Relaxed structures: P41212 Ti5Si4(001) on Fm-3m NaI(100)

1 cell of Ti5Si4(001) on 2 of NaI(100), with [010] along [001]; the film is strained by −4.5% and −4.5% in the plane and +2.3% along its normal. The learned potential PET-MAD placed the film on the substrate, for up to three pairs of terminations. DFT then relaxed up to 6 Å on each side of the interface, with the rest of the substrate held and the rest of the film rigid, and the same atoms of each slab alone.

The interface (12 I, 12 Na, 16 Si and 20 Ti atoms), relaxed in r2SCAN+rVV10:
60
Lattice="4.512 4.512 0 -4.512 4.512 0 0 0 43.2" pbc="T T F"
I -4.506 4.511 6.512
I 0.006 4.511 6.512
Na -2.249 2.256 6.686
Na -2.249 6.768 6.686
Na -4.5 4.517 9.722
Na 0.012 4.517 9.722
I -2.253 2.257 9.788
I -2.253 6.769 9.788
I 0 0 12.945
Na -2.256 2.256 12.945
Na 2.256 2.256 12.945
I 0 4.512 12.945
Na 0 0 16.136
I -2.256 2.256 16.136
I 2.256 2.256 16.136
Na 0 4.512 16.136
Na -2.263 6.746 19.142
Na -2.276 2.301 19.365
I 0.019 4.513 19.359
I 4.468 4.529 19.372
I -2.241 6.696 22.188
I -2.333 2.385 22.644
Na 0.097 4.511 22.727
Na 4.329 4.598 22.892
Ti -2.273 6.346 24.935
Si 0.297 3.272 25.499
Ti -2.307 3.406 25.491
Si -0.357 7.816 25.724
Ti -0.058 5.509 26.388
Ti -0.073 1.041 26.489
Si -2.292 5.211 27.215
Si 2.191 6.046 27.16
Ti 2.204 3.343 27.466
Ti -0.747 3.339 27.984
Ti 0.82 7.867 28.432
Si 0.816 5.141 28.791
Si 0.832 1.536 28.902
Ti 3.083 5.651 29.53
Ti -1.403 5.627 29.577
Si -1.017 7.884 30.195
Si -1.892 3.366 30.319
Ti 0.807 3.355 30.699
Ti 0.8 6.306 31.113
Ti -3.707 4.768 31.524
Si 2.629 4.756 31.888
Si -1.028 4.745 32.031
Ti -1.392 7.007 32.619
Ti -1.415 2.46 32.661
Si 0.839 2.072 33.312
Si 0.824 7.494 33.416
Ti 0.844 4.77 33.756
Ti 3.781 4.775 34.218
Ti -2.294 4.774 34.733
Si 2.242 2.901 34.976
Si 2.23 6.632 35.036
Ti -0.02 2.47 35.746
Ti -0.042 7.07 35.807
Si -0.281 4.761 36.388
Ti 2.244 4.748 36.625
Si -4.238 4.782 36.743

The strained slab of P41212 Ti5Si4(001) alone (16 Si and 20 Ti atoms), relaxed in r2SCAN+rVV10:
36
Lattice="4.512 4.512 0 -4.512 4.512 0 0 0 25.6" pbc="T T F"
Ti -2.334 6.31 6.882
Si 0.216 3.301 7.331
Ti -2.359 3.425 7.534
Si -0.396 7.846 7.543
Ti -0.095 5.539 8.303
Ti -0.11 1.064 8.398
Si 2.159 6.035 9.113
Si -2.324 5.252 9.171
Ti 2.156 3.361 9.331
Ti -0.786 3.355 9.908
Ti 0.795 7.883 10.374
Si 0.777 5.147 10.725
Si 0.793 1.56 10.835
Ti -1.439 5.648 11.522
Ti 3.047 5.663 11.471
Si -1.043 7.902 12.138
Si -1.92 3.381 12.257
Ti 0.776 3.37 12.638
Ti 0.769 6.321 13.052
Ti -3.738 4.784 13.463
Si 2.598 4.771 13.827
Si -1.059 4.76 13.97
Ti -1.446 2.475 14.6
Ti -1.423 7.022 14.558
Si 0.807 2.087 15.251
Si 0.793 7.509 15.355
Ti 0.813 4.785 15.695
Ti 3.75 4.79 16.157
Ti -2.325 4.79 16.672
Si 2.211 2.916 16.915
Si 2.199 6.647 16.975
Ti -0.051 2.485 17.685
Ti -0.073 7.085 17.746
Si -0.312 4.776 18.327
Ti 2.213 4.763 18.564
Si 0.243 0.285 18.682

The interface (12 I, 12 Na, 16 Si and 20 Ti atoms), relaxed in r2SCAN+rVV10:
60
Lattice="4.512 4.512 0 -4.512 4.512 0 0 0 44.8" pbc="T T F"
I -4.506 4.511 7.293
I 0.006 4.511 7.293
Na -2.249 2.256 7.466
Na -2.249 6.768 7.466
Na -4.5 4.517 10.502
Na 0.012 4.517 10.502
I -2.253 2.257 10.568
I -2.253 6.769 10.568
I 0 0 13.725
Na -2.256 2.256 13.725
Na 2.256 2.256 13.725
I 0 4.512 13.725
Na 0 0 16.916
I -2.256 2.256 16.916
I 2.256 2.256 16.916
Na 0 4.512 16.916
I -0.003 4.43 20.019
I 0.004 0.064 20.112
Na -2.166 6.761 20.117
Na 2.166 6.751 20.115
Na -0.016 4.28 23.042
Na 0.018 0.232 23.278
I 2.022 6.725 23.338
I -2.02 6.75 23.33
Ti 0.012 6.644 25.783
Si -0.013 4.043 25.881
Si 0.005 0.161 26.236
Ti 2.201 4.48 26.697
Ti -2.212 4.442 26.763
Si -1.856 6.711 27.479
Si 1.845 6.699 27.555
Ti -0.021 2.189 27.82
Ti -0.021 5.157 28.322
Ti -0.014 8.061 28.8
Si 1.786 3.59 29.103
Si -1.832 3.572 29.216
Ti -2.227 5.826 29.863
Ti 2.254 5.806 29.912
Si 0.002 0.908 30.516
Si -0.007 6.282 30.659
Ti -0.012 3.585 31.008
Ti 2.933 3.597 31.445
Ti -3.119 3.591 31.852
Si 1.382 1.768 32.227
Si 1.371 5.424 32.36
Ti -0.882 1.28 32.945
Ti -0.911 5.818 32.998
Si -1.294 3.563 33.627
Si -0.391 8.09 33.743
Ti 1.404 3.57 34.105
Ti -3.103 5.12 34.565
Ti 1.413 6.704 35.051
Si -0.471 2.158 35.291
Si -1.268 6.69 35.362
Ti -0.846 4.439 36.066
Ti 3.721 4.437 36.13
Si 1.43 4.757 36.827
Ti 1.337 2.196 36.948
Si -3.058 4.117 37.115
Ti -1.551 2.149 37.572

The strained slab of P41212 Ti5Si4(001) alone (16 Si and 20 Ti atoms), relaxed in r2SCAN+rVV10:
36
Lattice="4.512 4.512 0 -4.512 4.512 0 0 0 25.6" pbc="T T F"
Si 0.009 4.157 6.828
Ti 0.039 6.706 7.002
Si 0.029 0.206 7.203
Ti 2.221 4.502 7.797
Ti -2.185 4.459 7.853
Si -1.854 6.728 8.595
Si 1.88 6.717 8.68
Ti -0.004 2.235 8.845
Ti -0.002 5.173 9.408
Ti 0.006 8.081 9.898
Si 1.797 3.609 10.208
Si -1.805 3.592 10.322
Ti -2.211 5.843 10.97
Ti 2.279 5.822 11.021
Si 0.024 0.92 11.627
Si 0.014 6.296 11.759
Ti 0.01 3.601 12.114
Ti 2.953 3.612 12.551
Ti -3.098 3.606 12.959
Si 1.403 1.783 13.333
Si 1.392 5.439 13.466
Ti -0.861 1.294 14.051
Ti -0.89 5.833 14.104
Si -1.274 3.578 14.733
Si -0.371 8.104 14.849
Ti 1.425 3.584 15.211
Ti -3.082 5.135 15.671
Ti 1.433 6.719 16.157
Si -0.45 2.172 16.398
Si -1.248 6.705 16.468
Ti -0.825 4.453 17.172
Ti 3.742 4.452 17.236
Si 1.451 4.772 17.933
Ti 1.358 2.211 18.054
Si -3.037 4.131 18.221
Ti -1.53 2.164 18.678

The interface (12 I, 12 Na, 16 Si and 20 Ti atoms), relaxed in r2SCAN+rVV10:
60
Lattice="4.512 4.512 0 -4.512 4.512 0 0 0 44.8" pbc="T T F"
I -4.506 4.511 7.274
I 0.006 4.511 7.274
Na -2.249 2.256 7.447
Na -2.249 6.768 7.447
I -2.253 2.257 10.549
Na -4.5 4.517 10.483
Na 0.012 4.517 10.483
I -2.253 6.769 10.549
I 0 0 13.706
Na -2.256 2.256 13.706
Na 2.256 2.256 13.706
I 0 4.512 13.706
Na 0 0 16.897
I -2.256 2.256 16.897
I 2.256 2.256 16.897
Na 0 4.512 16.897
I 0.03 4.458 19.979
Na -2.267 6.665 20.145
Na 2.283 6.717 20.055
I -0.014 8.928 20.18
Na 0.01 4.403 22.966
I -2.144 2.197 23.234
I -2.396 6.504 23.531
Na -0.158 8.72 23.929
Si 0.39 4.926 25.665
Ti -2.108 5.188 26.218
Ti 2.356 6.62 26.224
Si 0.493 8.148 26.919
Ti 2.234 3.708 27.048
Si -0.385 3.584 27.349
Ti 0.022 1.307 27.911
Ti 0.043 5.94 27.975
Si -2.225 6.28 28.603
Si 2.306 5.544 28.692
Ti -2.223 3.655 29.087
Ti -0.67 8.152 29.454
Ti 0.904 3.651 29.889
Si 0.894 0.932 30.288
Si 0.909 6.34 30.402
Ti -1.345 5.945 31.016
Ti -1.327 1.408 31.062
Si -0.934 3.663 31.682
Si 2.699 3.654 31.819
Ti -3.617 3.652 32.187
Ti 0.89 2.097 32.593
Ti 0.889 5.062 33.014
Si -1.778 5.06 33.36
Si 3.542 5.053 33.496
Ti -1.304 2.808 34.134
Ti -1.325 7.267 34.179
Si 0.94 6.878 34.839
Si 0.931 3.263 34.936
Ti -3.598 5.056 35.13
Ti -0.609 5.073 35.707
Ti 2.386 5.079 36.056
Si -2.26 3.353 36.57
Si -2.278 6.743 36.638
Ti 0.009 7.211 37.231
Ti -0.001 2.948 37.288
Si -0.023 0.566 37.606

The strained slab of P41212 Ti5Si4(001) alone (16 Si and 20 Ti atoms), relaxed in r2SCAN+rVV10:
36
Lattice="4.512 4.512 0 -4.512 4.512 0 0 0 25.6" pbc="T T F"
Si 0.313 4.83 6.756
Ti -2.155 5.086 7.511
Ti 2.306 6.509 7.535
Si 0.438 8.073 8.158
Ti 2.199 3.646 8.281
Si -0.402 3.511 8.543
Ti 0 1.239 9.167
Ti 0.018 5.855 9.192
Si 2.28 5.467 9.941
Si -2.244 6.219 9.855
Ti -2.239 3.584 10.32
Ti -0.695 8.081 10.703
Ti 0.873 3.578 11.134
Si -3.642 5.372 11.535
Si 0.88 6.27 11.639
Ti 3.157 5.85 12.305
Ti -1.37 5.875 12.263
Si -0.963 3.592 12.927
Si 2.67 3.582 13.063
Ti 0.865 8.093 13.431
Ti 0.861 2.026 13.838
Ti 0.86 4.99 14.259
Si -1.808 4.989 14.605
Si 3.512 4.982 14.741
Ti -1.333 2.737 15.379
Ti -1.355 7.196 15.424
Si 0.91 6.807 16.084
Si 0.902 3.192 16.181
Ti -3.628 4.985 16.375
Ti -0.639 5.002 16.952
Ti 2.356 5.007 17.301
Si -2.289 3.282 17.814
Si -2.307 6.672 17.883
Ti -0.031 2.877 18.533
Ti -0.021 7.139 18.476
Si -0.052 0.495 18.851
